Relaxed crystal structures

Sr2NiNbO6 (I4/m), relaxed in r2SCAN+U:
{"group": "I4/m", "cell": {"a": 5.451, "c": 8.115}, "sites": [["Sr", "4d", 0, 0.5, 0.25], ["Ni", "2a", 0, 0, 0], ["Nb", "2b", 0, 0, 0.5], ["O", "4e", 0, 0, 0.2572], ["O", "8h", 0.2768, 0.2144, 0]]}

Ba2NiNbO6 (P63mc), relaxed in r2SCAN+U:
{"group": "P6_3mc", "cell": {"a": 5.717, "c": 18.891}, "sites": [["Ba", "2a", 0, 0, 0], ["Ba", "2b", "1/3", "2/3", 0.1343], ["Ba", "2b", "1/3", "2/3", 0.3562], ["Ba", "2b", "1/3", "2/3", 0.7467], ["Ni", "2a", 0, 0, 0.1823], ["Ni", "2a", 0, 0, 0.3181], ["Nb", "2b", "1/3", "2/3", 0.5639], ["Nb", "2b", "1/3", "2/3", 0.9337], ["O", "6c", 0.1483, 0.8517, 0.2417], ["O", "6c", 0.1668, 0.8332, 0.6219], ["O", "6c", 0.1711, 0.8289, 0.8796], ["O", "6c", 0.4985, 0.5015, 0.5014]]}

Sr3NiNb2O9 (P-3c1), relaxed in r2SCAN+U:
{"group": "P-3c1", "cell": {"a": 5.654, "c": 13.784}, "sites": [["Sr", "2a", 0, 0, 0.25], ["Sr", "4d", "1/3", "2/3", 0.0827], ["Ni", "2b", 0, 0, 0], ["Nb", "4d", "1/3", "2/3", 0.3403], ["O", "6f", 0.4558, 0, 0.25], ["O", "12g", 0.3401, 0.2168, 0.0858]]}

Ba2NiNbO6 (P63/mmc), relaxed in r2SCAN+U:
{"group": "P6_3/mmc", "cell": {"a": 5.721, "c": 37.454}, "sites": [["Ba", "2a", 0, 0, 0], ["Ba", "4f", "1/3", "2/3", 0.064], ["Ba", "4f", "2/3", "1/3", 0.1265], ["Ba", "4e", 0, 0, 0.1907], ["Ba", "2c", "1/3", "2/3", 0.25], ["Nb", "4f", "2/3", "1/3", 0.0339], ["Ni", "4e", 0, 0, 0.0947], ["Nb", "4f", "1/3", "2/3", 0.1563], ["Ni", "4f", "2/3", "1/3", 0.2169], ["O", "6g", 0.5, 0, 0], ["O", "12k", 0.8295, 0.659, 0.0618], ["O", "12k", 0.1714, 0.3428, 0.128], ["O", "12k", 0.5035, 0.007, 0.1891], ["O", "6h", 0.8083, 0.6166, 0.25]]}

Ba2NiNbO6 (R-3m), relaxed in r2SCAN+U:
{"group": "R-3m", "cell": {"a": 5.72, "c": 56.011}, "sites": [["Ba", "3a", 0, 0, 0], ["Ba", "6c", 0, 0, 0.3763], ["Ba", "6c", 0, 0, 0.2486], ["Ba", "6c", 0, 0, 0.1268], ["Ba", "3b", 0, 0, 0.5], ["Nb", "6c", 0, 0, 0.3107], ["Ni", "6c", 0, 0, 0.0633], ["Nb", "6c", 0, 0, 0.438], ["Ni", "6c", 0, 0, 0.1873], ["O", "9e", 0.5, 0, 0], ["O", "18h", 0.8299, 0.1701, 0.0413], ["O", "18h", 0.1711, 0.8289, 0.0848], ["O", "18h", 0.5002, 0.4998, 0.1259], ["O", "9d", 0.5, 0, 0.5]]}

Ba2NiNbO6 (R-3m), relaxed in r2SCAN+U:
{"group": "R-3m", "cell": {"a": 5.767, "c": 42.66}, "sites": [["Ba", "6c", 0, 0, 0.3096], ["Ba", "6c", 0, 0, 0.4175], ["Ba", "6c", 0, 0, 0.1416], ["Ni", "3a", 0, 0, 0], ["Ni", "6c", 0, 0, 0.2213], ["Nb", "6c", 0, 0, 0.0617], ["Nb", "3b", 0, 0, 0.5], ["O", "18h", 0.1482, 0.8518, 0.0274], ["O", "18h", 0.8343, 0.1657, 0.0839], ["O", "18h", 0.4959, 0.5041, 0.1395]]}

Ba2NiNbO6 (R3m), relaxed in r2SCAN+U:
{"group": "R3m", "cell": {"a": 5.722, "c": 112.597}, "sites": [["Ba", "3a", 0, 0, 0.344], ["Ba", "3a", 0, 0, 0.6976], ["Ba", "3a", 0, 0, 0.0525], ["Ba", "3a", 0, 0, 0.4065], ["Ba", "3a", 0, 0, 0.7611], ["Ba", "3a", 0, 0, 0.1166], ["Ba", "3a", 0, 0, 0.4693], ["Ba", "3a", 0, 0, 0.8221], ["Ba", "3a", 0, 0, 0.1776], ["Ba", "3a", 0, 0, 0.5322], ["Ba", "3a", 0, 0, 0.8861], ["Ba", "3a", 0, 0, 0.2407], ["Ba", "3a", 0, 0, 0.5954], ["Ba", "3a", 0, 0, 0.9494], ["Ba", "3a", 0, 0, 0.3042], ["Ba", "3a", 0, 0, 0.6579], ["Ni", "3a", 0, 0, 0.0009], ["Ni", "3a", 0, 0, 0.0225], ["Ni", "3a", 0, 0, 0.7296], ["Ni", "3a", 0, 0, 0.7923], ["Ni", "3a", 0, 0, 0.1464], ["Ni", "3a", 0, 0, 0.2091], ["Ni", "3a", 0, 0, 0.2722], ["Ni", "3a", 0, 0, 0.9793], ["Nb", "3a", 0, 0, 0.3758], ["Nb", "3a", 0, 0, 0.0832], ["Nb", "3a", 0, 0, 0.4389], ["Nb", "3a", 0, 0, 0.4998], ["Nb", "3a", 0, 0, 0.8554], ["Nb", "3a", 0, 0, 0.5628], ["Nb", "3a", 0, 0, 0.9187], ["Nb", "3a", 0, 0, 0.6261], ["O", "9b", 0.8564, 0.1436, 0.0116], ["O", "9b", 0.1639, 0.8361, 0.0316], ["O", "9b", 0.4952, 0.5048, 0.0519], ["O", "9b", 0.8374, 0.1626, 0.0739], ["O", "9b", 0.1677, 0.8323, 0.0944], ["O", "9b", 0.4978, 0.5022, 0.1149], ["O", "9b", 0.8334, 0.1666, 0.136], ["O", "9b", 0.1689, 0.8311, 0.1571], ["O", "9b", 0.4989, 0.5011, 0.1776], ["O", "9b", 0.829, 0.171, 0.1981], ["O", "9b", 0.1707, 0.8293, 0.2202], ["O", "9b", 0.5, 0.5, 0.2407], ["O", "9b", 0.8295, 0.1705, 0.2613], ["O", "9b", 0.1715, 0.8285, 0.2833], ["O", "9b", 0.5028, 0.4972, 0.3036], ["O", "9b", 0.8103, 0.1897, 0.3236]]}
